Relaxed structures from a DFT study of Ga on Ge's site at the 30° Shockley partial in Ge (Fd-3m)

They can include metastable forms and reference structures, such as a clean host or a free molecule. Learned potentials proposed many of the starting structures, and made any amorphous part.

The defect in the dipole's cell (GaGe575, charge -1), relaxed in r2SCAN:
576
Lattice="21.4749 -19.7064 0.976 20.3655 19.7064 -0.8394 0 0 16.0607" pbc="T T T"
Ge 12.514 9.42 -0.337
Ge 28.771 10.252 -0.281
Ge 17.224 6.145 -0.163
Ge 26.494 6.962 -0.191
Ge 26.471 9.411 -0.199
Ge 14.853 10.239 -0.215
Ge 14.876 12.71 -0.195
Ge 21.943 2.859 -0.054
Ge 17.279 3.687 -0.095
Ge 24.245 3.685 -0.083
Ge 24.188 6.139 -0.137
Ge 19.546 6.959 -0.135
Ge 19.525 9.418 -0.149
Ge 21.845 10.234 -0.145
Ge 21.852 12.693 -0.114
Ge 17.218 13.517 -0.122
Ge 24.168 13.513 -0.142
Ge 24.206 15.971 -0.075
Ge 17.287 15.979 -0.041
Ge 19.625 16.807 -0.017
Ge 19.747 -0.417 0.085
Ge 15.2 0.404 0.072
Ge 22.045 0.403 0.061
Ge 12.935 -0.43 0.153
Ge 12.97 -2.902 0.285
Ge 26.881 -2.866 0.266
Ge 29.334 -6.939 0.418
Ge 10.748 -6.304 0.459
Ge 31.67 -6.079 0.515
Ge 10.742 -3.897 0.458
Ge 31.653 -3.578 0.453
Ge 8.41 -7.023 0.584
Ge 6.142 -2.896 0.702
Ge 34.036 -2.839 0.87
Ge 6.203 -0.41 0.878
Ge 3.947 0.429 0.977
Ge 41.295 -0.425 1.114
Ge 39.01 0.416 1.174
Ge 4.233 2.888 1.203
Ge 34.264 -0.39 1.345
Ge 6.603 3.69 1.282
Ge 6.649 6.158 1.368
Ge 34.562 3.767 1.496
Ge 34.584 6.205 1.539
Ge 8.998 6.945 1.579
Ge 11.349 10.275 1.639
Ge 32.256 2.996 1.716
Ge 13.713 6.135 1.747
Ge 29.957 7.01 1.671
Ge 29.943 9.448 1.695
Ge 9.6 -0.654 1.793
Ge 11.435 2.81 1.753
Ge 13.756 3.669 1.832
Ge 27.665 6.157 1.806
Ge 16.041 6.96 1.828
Ge 16.028 9.425 1.807
Ge 25.314 10.228 1.818
Ge 25.314 12.677 1.845
Ge 18.458 2.862 1.937
Ge 25.417 2.866 1.926
Ge 20.771 3.68 1.941
Ge 27.709 3.704 1.859
Ge 20.713 6.137 1.883
Ge 23.026 6.955 1.871
Ge 23.002 9.41 1.859
Ge 18.358 10.238 1.856
Ge 18.373 12.7 1.888
Ge 20.701 13.518 1.905
Ge 30.088 -0.395 2.013
Ge 25.552 0.41 2.016
Ge 20.756 15.977 1.981
Ge 23.078 16.807 1.959
Ge 16.287 -0.422 2.133
Ge 23.252 -0.417 2.06
Ge 11.749 0.383 2.133
Ge 18.586 0.407 2.09
Ge 18.765 -16.817 2.194
Ge 21.087 -15.986 2.173
Ge 21.14 -13.527 2.247
Ge 21.065 -3.69 2.21
Ge 16.421 -2.878 2.224
Ge 23.376 -2.872 2.214
Ge 16.525 -12.688 2.306
Ge 23.466 -12.706 2.263
Ge 16.526 -10.238 2.332
Ge 23.484 -10.244 2.295
Ge 18.837 -9.42 2.292
Ge 25.813 -9.429 2.342
Ge 18.814 -6.965 2.278
Ge 25.802 -6.964 2.321
Ge 14.173 -6.167 2.346
Ge 21.127 -6.146 2.267
Ge 14.128 -3.712 2.291
Ge 28.086 -3.675 2.317
Ge 28.132 -6.142 2.4
Ge 9.583 -3.011 2.432
Ge 30.411 -2.823 2.398
Ge 32.24 0.639 2.354
Ge 30.494 -10.274 2.508
Ge 11.896 -9.462 2.456
Ge 11.882 -7.023 2.479
Ge 32.84 -6.944 2.564
Ge 7.256 -6.218 2.611
Ge 7.278 -3.779 2.655
Ge 35.191 -6.161 2.781
Ge 7.579 0.376 2.802
Ge 35.233 -3.693 2.866
Ge 37.606 -2.898 2.948
Ge 2.832 -0.426 2.979
Ge 0.547 0.416 3.041
Ge 37.893 -0.438 3.175
Ge 35.634 0.396 3.272
Ge 7.802 2.825 3.271
Ge 35.697 2.882 3.449
Ge 10.177 6.083 3.623
Ge 33.429 7.01 3.567
Ge 10.173 3.586 3.685
Ge 31.098 3.882 3.691
Ge 31.091 6.289 3.691
Ge 12.512 6.941 3.725
Ge 12.514 9.427 3.679
Ge 28.789 10.236 3.733
Ge 26.504 6.97 3.822
Ge 26.477 9.42 3.816
Ge 14.852 10.244 3.802
Ge 14.869 12.717 3.832
Ge 14.951 2.851 3.883
Ge 28.867 2.889 3.863
Ge 17.272 3.679 3.923
Ge 24.252 3.684 3.931
Ge 17.218 6.139 3.853
Ge 24.198 6.14 3.876
Ge 19.541 6.956 3.881
Ge 19.524 9.416 3.865
Ge 21.845 10.235 3.869
Ge 21.86 12.694 3.899
Ge 17.212 13.519 3.9
Ge 24.179 13.514 3.87
Ge 24.229 15.973 3.935
Ge 28.906 0.418 3.995
Ge 21.95 2.862 3.959
Ge 17.264 15.981 3.984
Ge 19.604 16.807 4.003
Ge 19.794 -0.414 4.088
Ge 26.64 -0.414 4.077
Ge 15.075 0.399 4.121
Ge 22.092 0.407 4.064
Ge 22.22 -16.817 4.173
Ge 17.633 -15.982 4.227
Ge 24.56 -15.986 4.196
Ge 17.592 -3.697 4.232
Ge 24.56 -3.694 4.244
Ge 19.893 -2.87 4.204
Ge 12.767 -0.457 4.232
Ge 17.671 -13.525 4.293
Ge 24.621 -13.524 4.274
Ge 19.987 -12.702 4.265
Ge 26.961 -12.712 4.341
Ge 19.995 -10.243 4.296
Ge 15.367 -9.423 4.349
Ge 22.315 -9.425 4.299
Ge 15.346 -6.974 4.341
Ge 22.295 -6.967 4.284
Ge 17.651 -6.151 4.287
Ge 24.617 -6.153 4.313
Ge 12.972 -2.904 4.308
Ge 26.876 -2.864 4.285
Ge 13.068 -10.266 4.432
Ge 26.988 -10.241 4.365
Ge 29.336 -6.943 4.438
Ge 29.328 -9.427 4.488
Ge 10.7 -6.174 4.484
Ge 31.676 -6.091 4.537
Ge 10.684 -3.711 4.491
Ge 31.682 -3.597 4.473
Ge 8.407 -7.023 4.601
Ge 6.188 -2.925 4.708
Ge 6.401 -0.458 4.824
Ge 34.074 -2.86 4.88
Ge 4.1 0.408 4.941
Ge 32.308 0.633 4.922
Ge 41.226 -0.426 5.174
Ge 38.939 0.412 5.248
Ge 4.256 2.878 5.207
Ge 34.447 -0.425 5.257
Ge 6.617 3.681 5.277
Ge 6.659 6.152 5.372
Ge 34.584 3.773 5.478
Ge 34.591 6.21 5.549
Ge 32.289 2.986 5.598
Ge 9.004 6.942 5.589
Ge 29.953 7.015 5.739
Ge 29.943 9.452 5.738
Ge 11.347 10.276 5.657
Ge 11.404 2.792 5.782
Ge 13.702 6.121 5.764
Ge 27.659 6.159 5.826
Ge 16.034 6.951 5.844
Ge 16.026 9.418 5.821
Ge 25.312 10.225 5.835
Ge 30.261 -0.368 5.924
Ge 18.463 2.863 5.95
Ge 25.412 2.867 5.949
Ge 13.739 3.65 5.85
Ge 27.703 3.706 5.867
Ge 20.715 6.138 5.895
Ge 23.028 6.955 5.883
Ge 23.001 9.409 5.873
Ge 18.358 10.232 5.869
Ge 18.378 12.694 5.9
Ge 25.308 12.674 5.867
Ge 20.706 13.516 5.915
Ge 20.774 3.682 5.955
Ge 20.765 15.975 5.985
Ge 23.09 16.808 5.962
Ge 16.325 -0.423 6.099
Ge 23.224 -0.418 6.107
Ge 18.614 0.408 6.073
Ge 25.515 0.411 6.082
Ge 18.752 -16.819 6.219
Ge 21.078 -15.985 6.196
Ge 21.063 -3.691 6.224
Ge 16.425 -2.878 6.231
Ge 23.373 -2.873 6.229
Ge 21.134 -13.525 6.266
Ge 16.531 -12.685 6.315
Ge 23.461 -12.701 6.282
Ge 16.527 -10.236 6.347
Ge 23.484 -10.239 6.311
Ge 18.838 -9.419 6.309
Ge 18.812 -6.965 6.298
Ge 25.81 -6.956 6.337
Ge 21.124 -6.147 6.286
Ge 14.135 -3.716 6.312
Ge 28.104 -3.657 6.33
Ge 11.574 0.356 6.256
Ge 11.896 -9.465 6.443
Ge 25.815 -9.422 6.361
Ge 11.887 -7.029 6.442
Ge 14.179 -6.169 6.354
Ge 28.143 -6.13 6.417
Ge 30.442 -2.805 6.4
Ge 30.495 -10.277 6.526
Ge 32.833 -6.942 6.598
Ge 7.248 -6.224 6.633
Ge 9.55 -3 6.583
Ge 7.256 -3.787 6.704
Ge 35.181 -6.156 6.812
Ge 35.217 -3.685 6.916
Ge 2.9 -0.424 6.935
Ge 7.392 0.413 6.926
Ge 37.582 -2.889 6.978
Ge 0.614 0.417 7.009
Ge 37.739 -0.418 7.242
Ge 9.529 -0.648 7.258
Ge 7.765 2.846 7.305
Ge 35.434 0.443 7.364
Ge 35.653 2.911 7.475
Ge 10.167 6.085 7.643
Ge 33.432 7.01 7.58
Ge 10.154 3.591 7.707
Ge 31.156 3.696 7.692
Ge 31.139 6.159 7.697
Ge 12.508 6.935 7.739
Ge 12.516 9.416 7.69
Ge 28.771 10.252 7.75
Ge 26.494 6.962 7.84
Ge 26.471 9.411 7.832
Ge 14.853 10.238 7.815
Ge 14.875 12.71 7.846
Ge 29.072 0.451 7.95
Ge 14.965 2.852 7.895
Ge 28.865 2.895 7.869
Ge 17.279 3.687 7.936
Ge 24.245 3.685 7.949
Ge 17.224 6.145 7.868
Ge 24.188 6.139 7.894
Ge 19.546 6.959 7.896
Ge 19.524 9.418 7.882
Ge 21.845 10.234 7.885
Ge 21.852 12.693 7.917
Ge 17.218 13.517 7.907
Ge 24.168 13.514 7.888
Ge 21.942 2.859 7.976
Ge 17.286 15.979 7.986
Ge 24.206 15.971 7.955
Ge 19.624 16.807 8.007
Ge 19.747 -0.417 8.116
Ge 26.766 -0.412 8.057
Ge 15.2 0.404 8.102
Ge 22.045 0.404 8.093
Ge 22.235 -16.817 8.18
Ge 17.612 -15.985 8.247
Ge 24.573 -15.988 8.199
Ge 17.586 -3.694 8.249
Ge 19.889 -2.872 8.221
Ge 12.935 -0.43 8.183
Ge 17.661 -13.526 8.311
Ge 24.628 -13.526 8.282
Ge 19.98 -12.704 8.283
Ge 19.995 -10.245 8.312
Ge 22.316 -9.424 8.316
Ge 22.302 -6.964 8.299
Ge 17.64 -6.15 8.305
Ge 24.624 -6.147 8.328
Ge 24.566 -3.686 8.253
Ge 12.97 -2.902 8.317
Ge 26.885 -2.866 8.299
Ge 26.968 -12.72 8.35
Ge 13.051 -10.249 8.448
Ge 26.991 -10.247 8.38
Ge 15.361 -9.43 8.366
Ge 15.335 -6.979 8.359
Ge 29.327 -9.427 8.504
Ge 29.332 -6.941 8.461
Ge 10.748 -6.304 8.49
Ge 10.741 -3.897 8.489
Ge 31.644 -3.579 8.509
Ge 8.41 -7.023 8.615
Ge 31.667 -6.081 8.568
Ge 6.143 -2.896 8.733
Ge 34.031 -2.844 8.928
Ge 6.203 -0.41 8.909
Ge 3.947 0.428 9.008
Ge 41.294 -0.426 9.142
Ge 39.009 0.415 9.205
Ge 4.233 2.887 9.234
Ge 6.602 3.688 9.312
Ge 34.258 -0.392 9.387
Ge 6.649 6.155 9.398
Ge 34.56 3.766 9.527
Ge 34.583 6.204 9.569
Ge 8.997 6.943 9.609
Ge 32.257 2.99 9.75
Ge 29.958 7.008 9.702
Ge 29.943 9.447 9.725
Ge 11.352 10.266 9.664
Ge 9.6 -0.654 9.824
Ge 11.435 2.81 9.783
Ge 13.712 6.136 9.777
Ge 27.666 6.153 9.835
Ge 16.027 9.425 9.838
Ge 25.313 10.227 9.849
Ge 13.755 3.67 9.861
Ge 27.712 3.699 9.89
Ge 20.713 6.137 9.913
Ge 16.04 6.96 9.858
Ge 23.026 6.955 9.902
Ge 23.002 9.41 9.889
Ge 18.357 10.239 9.886
Ge 18.372 12.701 9.919
Ge 25.313 12.677 9.875
Ge 20.7 13.518 9.934
Ge 30.083 -0.406 10.035
Ge 25.556 0.408 10.048
Ge 18.459 2.862 9.968
Ge 25.419 2.864 9.955
Ge 20.771 3.68 9.972
Ge 20.754 15.977 10.009
Ge 23.076 16.806 9.988
Ge 23.255 -0.418 10.089
Ge 18.587 0.407 10.121
Ge 18.764 -16.818 10.224
Ge 21.086 -15.986 10.203
Ge 21.07 -3.69 10.238
Ge 23.383 -2.873 10.243
Ge 16.288 -0.421 10.164
Ge 11.749 0.383 10.163
Ge 21.139 -13.527 10.278
Ge 16.525 -12.689 10.337
Ge 23.465 -12.707 10.294
Ge 23.484 -10.244 10.325
Ge 18.837 -9.42 10.322
Ge 18.815 -6.965 10.309
Ge 21.128 -6.146 10.298
Ge 14.129 -3.712 10.322
Ge 28.101 -3.666 10.336
Ge 16.422 -2.877 10.255
Ge 16.526 -10.239 10.362
Ge 25.813 -9.428 10.374
Ge 25.809 -6.962 10.353
Ge 14.173 -6.167 10.376
Ge 28.136 -6.136 10.442
Ge 32.232 0.633 10.393
Ge 30.495 -10.277 10.542
Ge 11.896 -9.462 10.487
Ge 11.882 -7.023 10.51
Ge 9.582 -3.011 10.463
Ge 30.415 -2.813 10.462
Ge 32.835 -6.961 10.616
Ge 7.255 -6.218 10.642
Ge 7.277 -3.779 10.686
Ge 35.183 -6.156 10.815
Ge 7.578 0.375 10.832
Ge 35.24 -3.686 10.929
Ge 37.609 -2.9 10.974
Ge 2.83 -0.427 11.009
Ge 0.545 0.415 11.07
Ge 37.892 -0.44 11.205
Ge 35.636 0.401 11.307
Ge 7.801 2.824 11.301
Ge 35.698 2.884 11.479
Ge 33.429 7.009 11.597
Ge 10.172 3.585 11.716
Ge 31.099 3.88 11.723
Ge 10.176 6.082 11.654
Ge 31.092 6.287 11.722
Ge 12.513 9.424 11.71
Ge 12.512 6.94 11.756
Ge 26.477 9.418 11.846
Ge 14.85 10.245 11.833
Ge 28.789 10.235 11.764
Ge 14.95 2.853 11.914
Ge 28.869 2.884 11.895
Ge 17.217 6.14 11.884
Ge 24.199 6.138 11.907
Ge 19.54 6.957 11.912
Ge 26.505 6.967 11.852
Ge 19.523 9.416 11.896
Ge 21.844 10.235 11.9
Ge 14.866 12.718 11.862
Ge 21.858 12.695 11.929
Ge 17.209 13.52 11.93
Ge 24.178 13.514 11.901
Ge 28.913 0.414 12.025
Ge 21.951 2.861 11.99
Ge 17.272 3.679 11.954
Ge 24.255 3.682 11.961
Ge 17.266 15.983 12.014
Ge 24.226 15.973 11.965
Ge 19.605 16.806 12.033
Ge 19.796 -0.414 12.118
Ge 26.646 -0.418 12.108
Ge 22.095 0.406 12.094
Ge 22.218 -16.819 12.202
Ge 24.558 -15.988 12.226
Ge 19.898 -2.87 12.234
Ge 15.075 0.401 12.151
Ge 17.634 -15.981 12.257
Ge 17.672 -13.524 12.324
Ge 24.619 -13.527 12.305
Ge 19.987 -12.702 12.295
Ge 19.996 -10.243 12.326
Ge 22.315 -9.425 12.329
Ge 22.297 -6.966 12.315
Ge 17.652 -6.15 12.317
Ge 24.619 -6.152 12.343
Ge 17.596 -3.696 12.262
Ge 24.568 -3.693 12.274
Ge 12.972 -2.904 12.339
Ge 26.885 -2.868 12.312
Ge 12.767 -0.456 12.262
Ge 26.957 -12.716 12.371
Ge 26.987 -10.247 12.395
Ge 15.368 -9.423 12.38
Ge 15.347 -6.973 12.371
Ge 13.069 -10.267 12.462
Ge 29.321 -9.429 12.518
Ge 29.358 -6.95 12.469
Ge 10.7 -6.175 12.515
Ge 10.684 -3.712 12.522
Ga 31.693 -3.596 12.496
Ge 8.407 -7.024 12.631
Ge 31.679 -6.066 12.564
Ge 6.185 -2.925 12.739
Ge 34.048 -2.857 12.923
Ge 6.4 -0.458 12.854
Ge 4.098 0.407 12.972
Ge 32.313 0.62 12.965
Ge 41.226 -0.427 13.204
Ge 4.255 2.877 13.237
Ge 34.46 -0.433 13.289
Ge 38.94 0.412 13.278
Ge 6.616 3.68 13.307
Ge 6.658 6.15 13.402
Ge 34.583 3.773 13.508
Ge 32.29 2.977 13.628
Ge 34.592 6.209 13.579
Ge 9.003 6.942 13.62
Ge 11.349 10.274 13.692
Ge 11.403 2.793 13.813
Ge 13.701 6.124 13.797
Ge 29.953 7.014 13.768
Ge 29.943 9.451 13.768
Ge 13.738 3.652 13.882
Ge 27.705 3.703 13.898
Ge 20.715 6.138 13.925
Ge 27.66 6.156 13.857
Ge 16.033 6.952 13.875
Ge 23.028 6.954 13.912
Ge 16.024 9.418 13.85
Ge 23 9.408 13.902
Ge 18.356 10.233 13.9
Ge 25.312 10.224 13.865
Ge 18.377 12.695 13.929
Ge 25.307 12.673 13.896
Ge 20.705 13.516 13.946
Ge 30.259 -0.385 13.961
Ge 18.464 2.863 13.98
Ge 25.414 2.865 13.98
Ge 20.775 3.681 13.984
Ge 20.762 15.976 14.017
Ge 23.087 16.808 13.994
Ge 16.325 -0.422 14.129
Ge 23.227 -0.419 14.138
Ge 18.615 0.408 14.102
Ge 25.518 0.409 14.11
Ge 18.753 -16.819 14.249
Ge 21.078 -15.985 14.226
Ge 21.134 -13.525 14.297
Ge 16.531 -12.685 14.345
Ge 23.46 -12.701 14.312
Ge 23.484 -10.239 14.342
Ge 18.839 -9.418 14.339
Ge 18.813 -6.965 14.329
Ge 21.126 -6.147 14.315
Ge 14.136 -3.715 14.342
Ge 21.067 -3.691 14.256
Ge 16.427 -2.878 14.261
Ge 23.378 -2.874 14.259
Ge 11.574 0.357 14.286
Ge 16.528 -10.236 14.377
Ge 25.815 -9.422 14.389
Ge 25.816 -6.955 14.365
Ge 14.179 -6.169 14.384
Ge 28.147 -6.123 14.435
Ge 28.11 -3.647 14.369
Ge 30.445 -2.818 14.404
Ge 11.897 -9.466 14.473
Ge 11.887 -7.029 14.473
Ge 30.496 -10.278 14.553
Ge 32.828 -6.952 14.602
Ge 9.549 -3 14.613
Ge 7.248 -6.224 14.663
Ge 7.255 -3.788 14.734
Ge 35.173 -6.152 14.838
Ge 35.233 -3.677 14.92
Ge 37.59 -2.89 15.015
Ge 2.899 -0.424 14.966
Ge 0.613 0.416 15.04
Ge 7.392 0.413 14.957
Ge 9.529 -0.647 15.288
Ge 37.741 -0.418 15.274
Ge 7.765 2.847 15.335
Ge 35.441 0.452 15.384
Ge 35.656 2.916 15.505
Ge 33.432 7.01 15.61
Ge 10.154 3.592 15.738
Ge 31.155 3.696 15.717
Ge 10.167 6.086 15.673
Ge 31.139 6.159 15.727
Ge 12.507 6.938 15.774
Ge 14.965 2.852 15.926
Ge 28.865 2.894 15.905
Ge 29.073 0.449 15.974
Ge 26.766 -0.412 16.091
Ge 22.235 -16.817 16.21
Ge 24.573 -15.988 16.23
Ge 17.614 -15.983 16.278
Ge 17.662 -13.524 16.342
Ge 24.628 -13.526 16.312
Ge 19.981 -12.703 16.313
Ge 19.996 -10.244 16.342
Ge 22.316 -9.424 16.346
Ge 22.302 -6.964 16.329
Ge 17.64 -6.15 16.334
Ge 17.586 -3.694 16.279
Ge 24.562 -3.686 16.291
Ge 19.889 -2.872 16.251
Ge 26.968 -12.719 16.38
Ge 26.991 -10.246 16.407
Ge 15.361 -9.43 16.396
Ge 15.335 -6.979 16.39
Ge 24.624 -6.147 16.355
Ge 13.051 -10.249 16.478
Ge 29.328 -9.425 16.529
